Relaxed structures from a DFT study of interstitial O in amorphous In-Ga-Zn oxide (In:Ga:Zn = 2:1:2)

They can include metastable forms and reference structures, such as a clean host or a free molecule. Learned potentials proposed many of the starting structures, and made any amorphous part.

A periodic cell (Ga14In28O92Zn28, charge -2), relaxed in HSE06:
162
Lattice="12.618 0 0 0 12.618 0 0 0 12.618" pbc="T T T"
O 4.149 10.273 0.038
Zn 5.85 4.293 0.162
Ga 6.821 7.273 0.256
In 1.86 9.678 0.293
O 2.004 11.871 0.415
O 11.883 0.198 0.74
O 4.364 3.183 0.72
In 9.305 4.993 0.713
In 10.738 8.079 0.75
O 9.519 9.947 0.743
O 7.612 3.706 0.838
O 11.26 5.973 0.799
O 2.973 7.888 0.861
O 5.621 6.052 1.054
Zn 5.28 1.603 1.212
O 12.402 9.462 1.222
O 6.569 8.741 1.293
O 1.303 5.144 1.389
O 7.104 11.594 1.431
Ga 8.191 0.526 1.517
O 1.708 2.028 1.72
Zn 2.804 3.67 1.733
Ga 7.89 9.946 1.678
In 10.953 11.279 1.68
In 4.386 9.23 1.854
Zn 12.344 1.526 2.15
Zn 12.235 4.816 2.309
Zn 2.395 6.577 2.271
O 6.934 1.586 2.351
O 2.432 10.205 2.408
O 9.611 0.071 2.54
O 4.385 0.479 2.541
O 11.371 3.107 2.487
In 2.286 12.456 2.453
Ga 7.561 3.379 2.725
O 8.818 4.982 2.732
O 10.273 7.74 2.739
Zn 5.922 11.921 2.994
O 3.402 4.915 3.114
Zn 5.319 5.703 3.177
In 0.685 9.415 3.21
O 0.396 0.138 3.346
O 4.168 7.612 3.291
O 8.452 9.772 3.42
O 5.327 10.132 3.47
Ga 9.718 6.244 3.622
O 1.193 7.431 3.61
O 11.428 10.455 3.602
O 6.229 4.004 3.846
O 11.304 5.413 4.049
Zn 8.883 0.67 4.247
O 8.65 2.644 4.212
Zn 10.566 3.344 4.189
Zn 4.375 1.381 4.282
O 6.437 6.877 4.328
Ga 5.493 8.506 4.436
In 10.169 8.984 4.409
O 7.237 12.128 4.573
O 3.011 12.508 4.648
Ga 2.876 4.38 4.8
Zn 2.957 7.477 4.913
O 1.166 10.316 5.04
Ga 7.762 10.418 4.981
In 12.073 11.967 5.001
O 1.079 4.534 5.098
In 0.095 6.466 5.199
O 9.228 7.065 5.222
O 3.175 2.633 5.271
O 10.209 0.313 5.583
In 7.081 3.191 5.648
O 3.695 5.753 5.729
O 4.107 8.848 5.74
O 6.741 9.16 5.714
In 3.183 10.728 5.668
O 5.597 1.655 5.769
Ga 7.509 6.715 5.797
O 11.575 8.253 5.836
Zn 2.059 1.02 5.874
O 9.298 10.05 6.038
O 11.016 3.362 6.092
Zn 6.22 12.512 6.234
O 0.264 0.783 6.418
O 8.119 4.961 6.405
O 1.597 7.425 6.354
In 0.621 9.249 6.808
In 0.464 3.66 6.899
O 4.845 11.298 6.862
Zn 10.111 1.896 6.965
In 10.12 5.192 6.983
Zn 5.126 5.661 6.969
O 11.758 10.874 6.982
Zn 9.505 11.753 7.044
O 12.186 5.605 7.176
O 6.425 7.048 7.224
Zn 5.441 9.362 7.161
O 8.164 2.186 7.293
In 4.223 2.582 7.354
O 5.847 3.919 7.436
Zn 2.514 6.087 7.477
O 2.206 10.341 7.544
O 7.589 11.982 7.518
In 10.309 8.897 7.64
O 2.926 0.956 7.676
O 2.54 4.051 7.715
Ga 12.258 12.42 7.879
O 10.535 0.39 8.307
O 10.155 6.917 8.314
Zn 4.332 12.316 8.421
Ga 7.476 1.015 8.6
O 5.61 1.149 8.691
O 0.074 2.71 8.671
O 9.844 4.021 8.667
In 7.725 4.087 8.654
O 4.276 6.243 8.729
Ga 12.216 6.659 8.738
O 12.262 8.573 8.681
O 5.966 9.244 8.992
O 1.441 6.463 9.064
O 9.263 9.88 9.062
Zn 7.509 10.643 9.091
In 1.74 1.669 9.314
In 6.109 7.14 9.332
O 0.749 12.3 9.292
In 2.157 10.57 9.531
O 7.724 5.933 9.649
O 3.564 2.64 9.728
In 3.598 4.664 9.884
O 8.222 12.557 9.921
O 7.467 2.507 9.987
O 3.919 11.514 10.13
Ga 10.033 0.202 10.152
In 11.348 3.558 10.151
O 3.175 8.835 10.249
O 11.647 5.767 10.271
In 9.588 6.367 10.45
Ga 2.173 7.365 10.459
In 5.427 2.207 10.6
Zn 12.133 8.96 10.646
O 10.571 1.775 10.842
O 5.445 4.289 10.865
In 5.12 9.698 10.922
O 10.856 11.419 10.982
Zn 9.38 10.009 11.096
O 0.857 10.291 11.138
O 7.174 10.401 11.142
O 1.669 1.092 11.265
O 10.433 8.271 11.273
O 9.652 4.334 11.43
O 2.811 5.851 11.381
O 5.662 7.599 11.399
Zn 8.793 2.531 11.505
O 0.365 3.716 11.53
O 0.754 7.676 11.632
In 0.181 12.257 11.614
Zn 7.08 12.231 11.718
O 5.332 0.668 12.006
Zn 3.625 12.231 12.021
In 0.375 5.669 12.129
O 8.351 0.902 12.411
Zn 1.261 2.416 12.537
Zn 4.15 6.682 12.487
O 8.547 6.816 12.55
